Relaxed surfaces of HfZr2O (Pnna)

Miller indices refer to the conventional cell with roughly a = 5.7 Å, b = 5.2 Å, c = 9.8 Å. A slab's termination, or an adsorbate's site, needn't be the most stable one. Unless it was free, the lattice is the bulk crystal's, which may come from another functional.

A (210) slab (16 Hf, 16 O and 32 Zr atoms), relaxed in r2SCAN:
64
Lattice="9.7575 0 0 0 11.772 0 0 0 24.9157" pbc="T T F"
O 5.686 10.178 7.817
Zr 5.607 8.207 8.422
O 8.855 0.687 8.567
Zr 0.819 2.249 8.63
Zr 4.059 2.339 8.552
O 0.881 6.579 8.566
Hf 7.34 2.259 8.75
Hf 2.418 8.09 8.733
Zr 8.896 8.102 8.694
Zr 4.043 10.89 8.919
Hf 7.276 10.898 8.876
Hf 2.44 4.949 9.043
Zr 9.061 4.947 8.994
Zr 5.649 4.973 9.042
Zr 0.697 10.837 8.979
O 5.69 2.942 10.022
O 4.102 8.873 9.99
Zr 5.642 0.869 10.938
Hf 2.396 0.911 11.043
Zr 8.908 0.913 11.007
Zr 0.832 6.811 11.01
Zr 4.076 6.8 10.986
Hf 7.352 6.755 11.035
O 8.93 5.183 11.218
O 0.808 11.096 11.19
Zr 0.783 3.583 11.44
Hf 7.301 3.651 11.405
Hf 2.455 9.574 11.358
Zr 4.075 3.626 11.462
Zr 5.712 9.518 11.461
Zr 8.969 9.48 11.461
O 5.698 7.485 12.44
O 4.06 1.573 12.476
Hf 2.456 5.407 13.51
Zr 5.682 5.432 13.454
Zr 8.974 5.475 13.475
Zr 4.046 11.313 13.454
Zr 0.788 11.351 13.455
Hf 7.303 11.256 13.557
O 0.828 3.875 13.698
O 8.949 9.735 13.726
Zr 8.926 2.247 13.906
Hf 2.406 2.304 13.881
Zr 5.682 2.258 13.929
Zr 0.85 8.146 13.909
Hf 7.361 8.148 13.872
Zr 4.116 8.19 13.977
O 5.656 0.185 14.925
O 4.067 6.116 14.894
Zr 0.696 4.112 15.921
Zr 4.109 4.086 15.874
Hf 7.318 4.11 15.872
Zr 9.061 9.993 15.937
Hf 2.481 9.932 16.04
Zr 5.715 9.94 15.997
Zr 0.862 0.956 16.222
Hf 7.34 0.969 16.183
Hf 2.418 6.799 16.166
O 8.876 2.479 16.35
Zr 8.939 6.81 16.286
O 0.903 8.372 16.348
Zr 5.699 6.719 16.364
Zr 4.151 0.852 16.494
O 4.071 10.653 17.099

A (210) slab with F added as an adsorbate (1 F, 16 Hf, 16 O and 32 Zr atoms), relaxed in r2SCAN with the first 33 atoms held:
65
Lattice="9.7575 0 0 0 11.772 0 0 0 24.9157" pbc="T T F"
O 5.686 10.178 6.567
Zr 5.607 8.207 7.172
O 8.855 0.687 7.317
Zr 4.059 2.339 7.302
O 0.881 6.579 7.316
Zr 0.819 2.249 7.38
Zr 8.896 8.102 7.444
Hf 7.34 2.259 7.5
Hf 2.418 8.09 7.483
Hf 7.276 10.898 7.626
Zr 9.061 4.947 7.744
Zr 0.697 10.837 7.729
Zr 4.043 10.89 7.669
Hf 2.44 4.949 7.793
Zr 5.649 4.973 7.792
O 4.102 8.873 8.74
O 5.69 2.942 8.772
Zr 5.642 0.869 9.688
Zr 4.076 6.8 9.736
Hf 2.396 0.911 9.793
Zr 8.908 0.913 9.757
Zr 0.832 6.811 9.76
Hf 7.352 6.755 9.785
O 0.808 11.096 9.94
O 8.93 5.183 9.968
Hf 2.455 9.574 10.108
Zr 0.783 3.583 10.19
Zr 4.075 3.626 10.212
Hf 7.301 3.651 10.155
Zr 5.712 9.518 10.211
Zr 8.969 9.48 10.211
O 4.06 1.573 11.226
O 5.698 7.485 11.19
Zr 5.672 5.425 12.206
Zr 8.975 5.477 12.212
Zr 0.789 11.349 12.202
Zr 4.041 11.318 12.192
Hf 2.465 5.397 12.278
Hf 7.3 11.254 12.299
O 0.838 3.874 12.455
O 8.949 9.728 12.479
Hf 2.399 2.296 12.637
Zr 8.915 2.259 12.628
Hf 7.364 8.14 12.619
Zr 5.657 2.259 12.701
Zr 0.865 8.145 12.656
Zr 4.122 8.203 12.73
O 5.636 0.165 13.689
O 4.075 6.109 13.65
Hf 7.325 4.098 14.58
Zr 0.645 4.142 14.665
Zr 5.719 9.94 14.744
Zr 9.069 9.998 14.69
Zr 4.12 4.11 14.759
Hf 2.48 9.946 14.788
Hf 7.376 0.933 14.914
Hf 2.433 6.814 14.919
Zr 0.831 0.934 14.952
Zr 8.964 6.793 15.032
O 8.868 2.468 15.083
Zr 5.716 6.733 15.096
O 0.912 8.371 15.104
Zr 4.243 0.946 15.313
O 4.073 10.709 15.794
F 3.886 2.698 16.378

A (210) slab with F added as an adsorbate (1 F, 16 Hf, 16 O and 32 Zr atoms), relaxed in r2SCAN with the first 33 atoms held:
65
Lattice="9.7575 0 0 0 11.772 0 0 0 24.9157" pbc="T T F"
O 5.686 10.178 6.567
Zr 5.607 8.207 7.172
O 8.855 0.687 7.317
Zr 4.059 2.339 7.302
O 0.881 6.579 7.316
Zr 0.819 2.249 7.38
Zr 8.896 8.102 7.444
Hf 7.34 2.259 7.5
Hf 2.418 8.09 7.483
Hf 7.276 10.898 7.626
Zr 9.061 4.947 7.744
Zr 0.697 10.837 7.729
Zr 4.043 10.89 7.669
Hf 2.44 4.949 7.793
Zr 5.649 4.973 7.792
O 4.102 8.873 8.74
O 5.69 2.942 8.772
Zr 5.642 0.869 9.688
Zr 4.076 6.8 9.736
Hf 2.396 0.911 9.793
Zr 8.908 0.913 9.757
Zr 0.832 6.811 9.76
Hf 7.352 6.755 9.785
O 0.808 11.096 9.94
O 8.93 5.183 9.968
Hf 2.455 9.574 10.108
Zr 0.783 3.583 10.19
Zr 4.075 3.626 10.212
Hf 7.301 3.651 10.155
Zr 5.712 9.518 10.211
Zr 8.969 9.48 10.211
O 4.06 1.573 11.226
O 5.698 7.485 11.19
Zr 5.695 5.417 12.207
Zr 8.964 5.479 12.225
Zr 4.043 11.308 12.196
Zr 0.789 11.355 12.205
Hf 2.448 5.416 12.296
Hf 7.305 11.262 12.298
O 0.833 3.887 12.437
O 8.948 9.737 12.471
Hf 2.404 2.313 12.636
Zr 0.847 8.149 12.648
Hf 7.361 8.15 12.606
Zr 8.943 2.246 12.663
Zr 5.688 2.256 12.669
Zr 4.116 8.194 12.749
O 5.65 0.197 13.665
O 4.077 6.1 13.65
Zr 4.107 4.053 14.605
Hf 7.334 4.108 14.604
Zr 0.665 4.118 14.658
Zr 5.721 9.95 14.737
Zr 9.057 9.995 14.677
Hf 2.479 9.956 14.778
Hf 7.341 0.971 14.929
Zr 0.875 0.971 14.971
Hf 2.4 6.836 14.984
Zr 8.963 6.802 15.042
O 8.876 2.481 15.105
Zr 5.756 6.759 15.072
O 0.905 8.383 15.091
Zr 4.16 0.869 15.245
O 4.07 10.659 15.838
F 3.982 6.01 16.168

A (210) slab with F added as an adsorbate (1 F, 16 Hf, 16 O and 32 Zr atoms), relaxed in r2SCAN with the first 33 atoms held:
65
Lattice="9.7575 0 0 0 11.772 0 0 0 24.9157" pbc="T T F"
O 5.686 10.178 6.567
Zr 5.607 8.207 7.172
O 8.855 0.687 7.317
Zr 4.059 2.339 7.302
O 0.881 6.579 7.316
Zr 0.819 2.249 7.38
Zr 8.896 8.102 7.444
Hf 7.34 2.259 7.5
Hf 2.418 8.09 7.483
Hf 7.276 10.898 7.626
Zr 9.061 4.947 7.744
Zr 0.697 10.837 7.729
Zr 4.043 10.89 7.669
Hf 2.44 4.949 7.793
Zr 5.649 4.973 7.792
O 4.102 8.873 8.74
O 5.69 2.942 8.772
Zr 5.642 0.869 9.688
Zr 4.076 6.8 9.736
Hf 2.396 0.911 9.793
Zr 8.908 0.913 9.757
Zr 0.832 6.811 9.76
Hf 7.352 6.755 9.785
O 0.808 11.096 9.94
O 8.93 5.183 9.968
Hf 2.455 9.574 10.108
Zr 0.783 3.583 10.19
Zr 4.075 3.626 10.212
Hf 7.301 3.651 10.155
Zr 5.712 9.518 10.211
Zr 8.969 9.48 10.211
O 4.06 1.573 11.226
O 5.698 7.485 11.19
Zr 5.684 5.429 12.208
Zr 8.962 5.48 12.249
Zr 0.792 11.348 12.201
Zr 4.048 11.315 12.196
Hf 2.455 5.416 12.252
Hf 7.302 11.257 12.31
O 0.827 3.876 12.433
O 8.949 9.74 12.474
Hf 2.412 2.302 12.618
Hf 7.353 8.146 12.643
Zr 8.934 2.245 12.658
Zr 5.692 2.264 12.675
Zr 0.841 8.147 12.658
Zr 4.101 8.201 12.71
O 4.062 6.129 13.635
O 5.653 0.197 13.675
Zr 0.77 4.113 14.641
Zr 4.072 4.08 14.597
Hf 7.356 4.082 14.621
Zr 5.698 9.94 14.739
Zr 9.061 10.012 14.685
Hf 2.472 9.931 14.778
Hf 7.331 0.986 14.935
Hf 2.414 6.791 14.932
Zr 0.852 0.962 14.967
O 8.889 2.496 15.104
Zr 5.651 6.758 15.072
Zr 8.959 6.882 15.076
O 0.893 8.361 15.083
Zr 4.146 0.868 15.246
O 4.059 10.669 15.833
F 7.333 5.881 16.134

A (113) slab (16 Hf, 16 O and 32 Zr atoms), relaxed in r2SCAN:
64
Lattice="7.6552 0 0 2.7921 15.0331 0 0 0 24.9038" pbc="T T F"
O 7.395 11.47 7.802
Hf 8.8 12.733 8.52
O 4.188 2.45 8.615
Hf 7.469 5.124 8.629
Zr 5.379 7.635 8.618
Zr 3.329 10.238 8.63
O 9.07 14.92 8.604
Zr 4.052 0.186 8.743
Zr 1.933 2.61 8.668
Zr 7.808 9.743 8.933
Hf 4.459 4.587 9.04
Zr 2.276 7.206 8.979
Hf 5.86 12.247 8.96
Zr 3.633 14.789 9.004
Zr 6.444 2.208 9.071
O 5.923 5.979 9.978
O 3.848 8.505 9.97
Zr 1.931 4.771 10.935
Hf 5.373 9.852 10.918
Hf 3.976 2.324 11.01
Zr 7.538 7.275 10.953
Zr 3.295 12.271 11.001
Zr 8.891 14.796 11.039
O 5.565 12.082 11.19
O 3.509 14.559 11.224
Zr 4.333 6.817 11.401
Hf 2.347 9.291 11.434
Zr 7.83 11.896 11.434
Hf 0.928 1.761 11.492
Zr 6.424 4.315 11.453
Zr 5.749 14.356 11.473
O 8.023 5.597 12.444
O 2.424 3.102 12.46
Hf 1.864 6.939 13.412
Zr 7.49 9.377 13.431
Zr 6.115 1.883 13.503
Zr 4.023 4.385 13.451
Zr 5.409 11.837 13.469
Hf 3.238 14.442 13.47
O 2.076 9.174 13.68
O 7.674 11.651 13.714
Hf 6.471 6.376 13.893
Zr 4.348 8.937 13.864
Zr 2.29 11.461 13.902
Zr 2.909 1.425 13.95
Zr 0.861 3.929 13.969
Hf 7.866 13.88 13.986
O 6.599 0.195 14.934
O 4.525 2.721 14.926
Zr 4.003 6.491 15.833
Zr 0.516 1.494 15.925
Hf 5.988 4.112 15.864
Zr 1.951 8.944 15.9
Hf 7.379 11.485 15.943
Zr 5.431 13.99 15.971
Zr 8.515 6.09 16.236
Zr 6.395 8.514 16.161
Zr 5.068 1.065 16.285
Hf 2.978 3.576 16.275
O 6.26 6.249 16.289
O 4.169 8.813 16.3
Zr 9.91 13.495 16.274
Hf 4.439 11 16.384
O 5.844 12.263 17.102

A (113) slab with F added as an adsorbate (1 F, 16 Hf, 16 O and 32 Zr atoms), relaxed in r2SCAN with the first 33 atoms held:
65
Lattice="7.6552 0 0 2.7921 15.0331 0 0 0 24.9038" pbc="T T F"
O 7.395 11.47 6.552
Hf 8.8 12.733 7.27
O 4.188 2.45 7.365
Zr 1.933 2.61 7.418
Hf 7.469 5.124 7.379
Zr 5.379 7.635 7.368
Zr 3.329 10.238 7.38
O 9.07 14.92 7.353
Zr 4.052 0.186 7.493
Zr 2.276 7.206 7.729
Zr 7.808 9.743 7.683
Hf 5.86 12.247 7.71
Zr 6.444 2.208 7.821
Hf 4.459 4.587 7.79
Zr 3.633 14.789 7.754
O 5.923 5.979 8.728
O 3.848 8.505 8.72
Zr 1.931 4.771 9.685
Zr 7.538 7.275 9.703
Hf 5.373 9.852 9.668
Hf 3.976 2.324 9.76
Zr 3.295 12.271 9.751
Zr 8.891 14.796 9.789
O 5.565 12.082 9.94
O 3.509 14.559 9.974
Hf 0.928 1.761 10.242
Zr 6.424 4.315 10.203
Zr 4.333 6.817 10.151
Hf 2.347 9.291 10.184
Zr 7.83 11.896 10.184
Zr 5.749 14.356 10.223
O 2.424 3.102 11.21
O 8.023 5.597 11.194
Zr 4.021 4.383 12.211
Hf 1.861 6.941 12.165
Zr 7.491 9.375 12.179
Zr 5.416 11.836 12.225
Hf 3.249 14.438 12.237
Zr 6.119 1.897 12.257
O 2.078 9.175 12.424
O 7.682 11.648 12.455
Hf 6.466 6.369 12.644
Zr 4.351 8.93 12.616
Zr 2.294 11.452 12.623
Zr 2.899 1.428 12.688
Zr 0.877 3.934 12.726
Hf 7.89 13.88 12.74
O 6.606 0.214 13.713
O 4.52 2.705 13.68
Hf 5.978 4.116 14.61
Zr 3.994 6.496 14.579
Zr 1.958 8.952 14.647
Zr 0.539 1.51 14.661
Hf 7.398 11.483 14.685
Zr 5.422 13.969 14.679
Zr 6.402 8.508 14.903
Hf 2.96 3.55 15.026
Zr 8.51 6.085 14.987
O 6.25 6.243 15.04
Zr 5.037 1.072 15.066
O 4.177 8.813 15.052
Hf 4.458 11.002 15.143
Zr 9.898 13.439 15.056
O 5.871 12.264 15.849
F 6.548 0.126 16.3

A (113) slab with F added as an adsorbate (1 F, 16 Hf, 16 O and 32 Zr atoms), relaxed in r2SCAN with the first 33 atoms held:
65
Lattice="7.6552 0 0 2.7921 15.0331 0 0 0 24.9038" pbc="T T F"
O 7.395 11.47 6.552
Hf 8.8 12.733 7.27
O 4.188 2.45 7.365
Zr 1.933 2.61 7.418
Hf 7.469 5.124 7.379
Zr 5.379 7.635 7.368
Zr 3.329 10.238 7.38
O 9.07 14.92 7.353
Zr 4.052 0.186 7.493
Zr 2.276 7.206 7.729
Zr 7.808 9.743 7.683
Hf 5.86 12.247 7.71
Zr 6.444 2.208 7.821
Hf 4.459 4.587 7.79
Zr 3.633 14.789 7.754
O 5.923 5.979 8.728
O 3.848 8.505 8.72
Zr 1.931 4.771 9.685
Zr 7.538 7.275 9.703
Hf 5.373 9.852 9.668
Hf 3.976 2.324 9.76
Zr 3.295 12.271 9.751
Zr 8.891 14.796 9.789
O 5.565 12.082 9.94
O 3.509 14.559 9.974
Hf 0.928 1.761 10.242
Zr 6.424 4.315 10.203
Zr 4.333 6.817 10.151
Hf 2.347 9.291 10.184
Zr 7.83 11.896 10.184
Zr 5.749 14.356 10.223
O 2.424 3.102 11.21
O 8.023 5.597 11.194
Zr 6.115 1.875 12.244
Zr 4.022 4.395 12.206
Hf 1.865 6.936 12.177
Zr 7.484 9.386 12.168
Zr 5.402 11.844 12.218
Hf 3.24 14.434 12.214
O 2.07 9.173 12.412
O 7.667 11.654 12.459
Hf 6.479 6.391 12.647
Zr 4.344 8.937 12.624
Zr 2.286 11.461 12.644
Zr 2.909 1.416 12.689
Zr 0.864 3.93 12.728
Hf 7.866 13.878 12.735
O 6.599 0.189 13.68
O 4.519 2.706 13.667
Zr 4.014 6.534 14.537
Hf 5.999 4.097 14.585
Zr 1.92 8.951 14.625
Zr 0.525 1.481 14.653
Hf 7.374 11.486 14.686
Zr 5.442 13.998 14.733
Zr 6.368 8.506 14.904
Zr 5.076 1.058 15.044
Hf 2.995 3.531 15.032
Zr 8.485 6.046 15.033
O 6.282 6.239 15.025
Zr 9.912 13.486 15.019
O 4.135 8.844 15.062
Hf 4.421 11.011 15.128
O 5.84 12.256 15.849
F 2.515 5.256 16.156
